Relaxed structures: P4/mmm FeNi(001) on Pm-3m ThRh3(100)

5 cells of FeNi(001) on 2 of ThRh3(100), with [2-10] along [011]; the film is strained by +3.7% and +3.7% in the plane and −4.0% along its normal. The learned potential PET-MAD placed the film on the substrate, for up to three pairs of terminations. DFT then relaxed up to 6 Å on each side of the interface, with the rest of the substrate held and the rest of the film rigid, and the same atoms of each slab alone.

The interface (20 Fe, 20 Ni, 18 Rh and 6 Th atoms), relaxed in r2SCAN+rVV10:
64
Lattice="4.0949 4.0949 0 -4.0949 4.0949 0 0 0 38.4" pbc="T T F"
Th -4.092 4.094 7.208
Th 0.003 4.094 7.208
Rh -2.045 6.136 7.387
Rh 2.05 6.136 7.387
Rh -2.046 4.091 9.25
Rh 2.049 4.091 9.25
Rh 0.001 2.049 9.25
Rh 0.001 6.144 9.25
Rh -2.047 2.049 11.322
Rh 2.048 2.049 11.322
Th -0.001 4.095 11.302
Th 4.094 4.095 11.302
Rh 0.006 2.068 13.344
Rh -2.027 4.089 13.345
Rh 2.026 4.102 13.343
Rh -0.007 6.122 13.343
Rh 2.048 2.052 15.221
Rh 2.047 6.139 15.221
Th 0.002 0.003 15.36
Th -0.004 4.098 15.532
Rh 2.219 3.41 17.544
Rh 0.71 6.338 17.548
Rh -0.712 1.89 17.552
Rh -2.229 4.832 17.555
Fe -0.004 0.022 19.277
Fe 0.849 2.488 19.419
Fe -1.633 3.268 19.418
Fe 1.629 4.967 19.42
Fe -0.849 5.751 19.419
Ni -0.804 1.646 21.088
Ni 2.471 3.316 21.089
Ni -0.002 4.118 21.067
Ni -2.473 4.921 21.087
Ni 0.801 6.591 21.088
Fe -0.001 0.024 22.797
Fe 0.823 2.487 22.775
Fe -1.633 3.294 22.775
Fe 1.629 4.942 22.775
Fe -0.826 5.749 22.775
Ni -0.82 1.661 24.474
Ni 2.455 3.3 24.474
Ni -0.002 4.118 24.474
Ni -2.458 4.937 24.474
Ni 0.818 6.575 24.474
Fe -0.002 0.024 26.171
Fe 0.818 2.481 26.171
Fe -1.639 3.3 26.171
Fe 1.637 4.937 26.171
Fe -0.82 5.756 26.171
Ni -0.82 1.661 27.867
Ni 2.455 3.3 27.867
Ni -0.002 4.118 27.867
Ni -2.458 4.937 27.867
Ni 0.818 6.575 27.867
Fe -0.002 0.024 29.563
Fe 0.818 2.481 29.563
Fe -1.639 3.3 29.563
Fe 1.637 4.937 29.563
Fe -0.82 5.756 29.563
Ni -0.82 1.661 31.26
Ni 2.455 3.3 31.26
Ni -0.002 4.118 31.26
Ni -2.458 4.937 31.26
Ni 0.818 6.575 31.26

The strained slab of P4/mmm FeNi(001) alone (20 Fe and 20 Ni atoms), relaxed in r2SCAN+rVV10:
40
Lattice="4.0949 4.0949 0 -4.0949 4.0949 0 0 0 25.6" pbc="T T F"
Fe -0.002 0.025 6.868
Fe 0.817 2.482 6.868
Fe -1.64 3.301 6.868
Fe 1.636 4.939 6.868
Fe -0.821 5.758 6.868
Ni -0.821 1.663 8.55
Ni 2.455 3.301 8.55
Ni -0.002 4.12 8.55
Ni -2.459 4.939 8.55
Ni 0.817 6.577 8.55
Fe -0.002 0.025 10.258
Fe 0.817 2.482 10.258
Fe -1.64 3.301 10.258
Fe 1.636 4.939 10.258
Fe -0.821 5.758 10.258
Ni -0.821 1.663 11.952
Ni 2.455 3.301 11.952
Ni -0.002 4.12 11.952
Ni -2.459 4.939 11.952
Ni 0.817 6.577 11.952
Fe -0.002 0.025 13.648
Fe 0.817 2.482 13.648
Fe -1.64 3.301 13.648
Fe 1.636 4.939 13.648
Fe -0.821 5.758 13.648
Ni -0.821 1.663 15.345
Ni 2.455 3.301 15.345
Ni -0.002 4.12 15.345
Ni -2.459 4.939 15.345
Ni 0.817 6.577 15.345
Fe -0.002 0.025 17.041
Fe 0.817 2.482 17.041
Fe -1.64 3.301 17.041
Fe 1.636 4.939 17.041
Fe -0.821 5.758 17.041
Ni -0.821 1.663 18.737
Ni 2.455 3.301 18.737
Ni -0.002 4.12 18.737
Ni -2.459 4.939 18.737
Ni 0.817 6.577 18.737
